Relaxed crystal structures

Mg3PN (Imma), relaxed in r2SCAN+rVV10:
{"group": "Imma", "cell": {"a": 5.843, "b": 8.284, "c": 5.894}, "sites": [["P", "4e", 0, 0.25, 0.0042], ["N", "4b", 0, 0, 0.5], ["Mg", "4e", 0, 0.25, 0.5636], ["Mg", "8g", 0.25, 0.0346, 0.25]]}

Mg3PN (R-3c), relaxed in r2SCAN+rVV10:
{"group": "R-3c", "cell": {"a": 5.883, "c": 14.263}, "sites": [["P", "6a", 0, 0, 0.25], ["N", "6b", 0, 0, 0], ["Mg", "18e", 0.5512, 0, 0.25]]}

Mg3PN (I4/mcm), relaxed in r2SCAN+rVV10:
{"group": "I4/mcm", "cell": {"a": 5.84, "c": 8.352}, "sites": [["Mg", "4a", 0, 0, 0.25], ["Mg", "8h", 0.2042, 0.7042, 0], ["P", "4b", 0, 0.5, 0.25], ["N", "4c", 0, 0, 0]]}

Mg5ZnP2N2 (I422), relaxed in r2SCAN+rVV10:
{"group": "I422", "cell": {"a": 5.888, "c": 8.11}, "sites": [["Zn", "2a", 0, 0, 0], ["Mg", "2b", 0, 0, 0.5], ["Mg", "8j", 0.209, 0.709, 0.25], ["P", "4c", 0, 0.5, 0], ["N", "4e", 0, 0, 0.2461]]}

Mg3PN (P63/mmc), relaxed in r2SCAN+rVV10:
{"group": "P6_3/mmc", "cell": {"a": 3.875, "c": 12.694}, "sites": [["P", "2a", 0, 0, 0], ["N", "2c", "1/3", "2/3", 0.25], ["Mg", "2b", 0, 0, 0.25], ["Mg", "4f", "1/3", "2/3", 0.0919]]}

Mg2PCl (R-3m), relaxed in r2SCAN+rVV10:
{"group": "R-3m", "cell": {"a": 3.857, "c": 18.557}, "sites": [["Cl", "3a", 0, 0, 0], ["P", "3b", 0, 0, 0.5], ["Mg", "6c", 0, 0, 0.2314]]}

Mg3P2 (P-3m1), relaxed in r2SCAN+rVV10:
{"group": "P-3m1", "cell": {"a": 4.129, "c": 6.51}, "sites": [["Mg", "1a", 0, 0, 0], ["Mg", "2d", "1/3", "2/3", 0.6446], ["P", "2d", "1/3", "2/3", 0.235]]}

CaMg4ZnP4 (P3m1), relaxed in r2SCAN:
{"group": "P3m1", "cell": {"a": 4.126, "c": 13.393}, "sites": [["Ca", "1a", 0, 0, 0], ["P", "1b", "1/3", "2/3", 0.131], ["Zn", "1c", "2/3", "1/3", 0.1878], ["Mg", "1b", "1/3", "2/3", 0.3212], ["P", "1c", "2/3", "1/3", 0.3795], ["Mg", "1a", 0, 0, 0.4932], ["P", "1b", "1/3", "2/3", 0.6077], ["Mg", "1c", "2/3", "1/3", 0.6671], ["Mg", "1b", "1/3", "2/3", 0.8072], ["P", "1c", "2/3", "1/3", 0.866]]}

CaMg3Zn2P4 (P-3m1), relaxed in r2SCAN:
{"group": "P-3m1", "cell": {"a": 4.066, "c": 13.331}, "sites": [["Ca", "1a", 0, 0, 0], ["Mg", "1b", 0, 0, 0.5], ["P", "2d", "1/3", "2/3", 0.1335], ["Zn", "2d", "2/3", "1/3", 0.1907], ["Mg", "2d", "1/3", "2/3", 0.3248], ["P", "2d", "2/3", "1/3", 0.3856]]}

CaMg4ZnP4 (P3m1), relaxed in r2SCAN+rVV10:
{"group": "P3m1", "cell": {"a": 4.116, "c": 13.347}, "sites": [["Ca", "1a", 0, 0, 0], ["P", "1b", "1/3", "2/3", 0.1304], ["Zn", "1c", "2/3", "1/3", 0.1874], ["Mg", "1b", "1/3", "2/3", 0.3209], ["P", "1c", "2/3", "1/3", 0.3795], ["Mg", "1a", 0, 0, 0.493], ["P", "1b", "1/3", "2/3", 0.6072], ["Mg", "1c", "2/3", "1/3", 0.6671], ["Mg", "1b", "1/3", "2/3", 0.8072], ["P", "1c", "2/3", "1/3", 0.8664]]}

CaMg4ZnP4 (Pm), relaxed in r2SCAN+rVV10:
{"group": "Pm", "cell": {"a": 7.141, "b": 4.103, "c": 6.712, "beta": 89.22}, "sites": [["Ca", "1a", 0, 0, 0], ["Mg", "1b", 0.5048, 0.5, 0.0007], ["P", "1a", 0.3533, 0, 0.238], ["P", "1b", 0.8242, 0.5, 0.2539], ["P", "1a", 0.6635, 0, 0.7614], ["P", "1b", 0.1707, 0.5, 0.7469], ["Zn", "1a", 0.6692, 0, 0.3699], ["Mg", "1b", 0.1728, 0.5, 0.357], ["Mg", "1a", 0.3416, 0, 0.6323], ["Mg", "1b", 0.8298, 0.5, 0.6368]]}
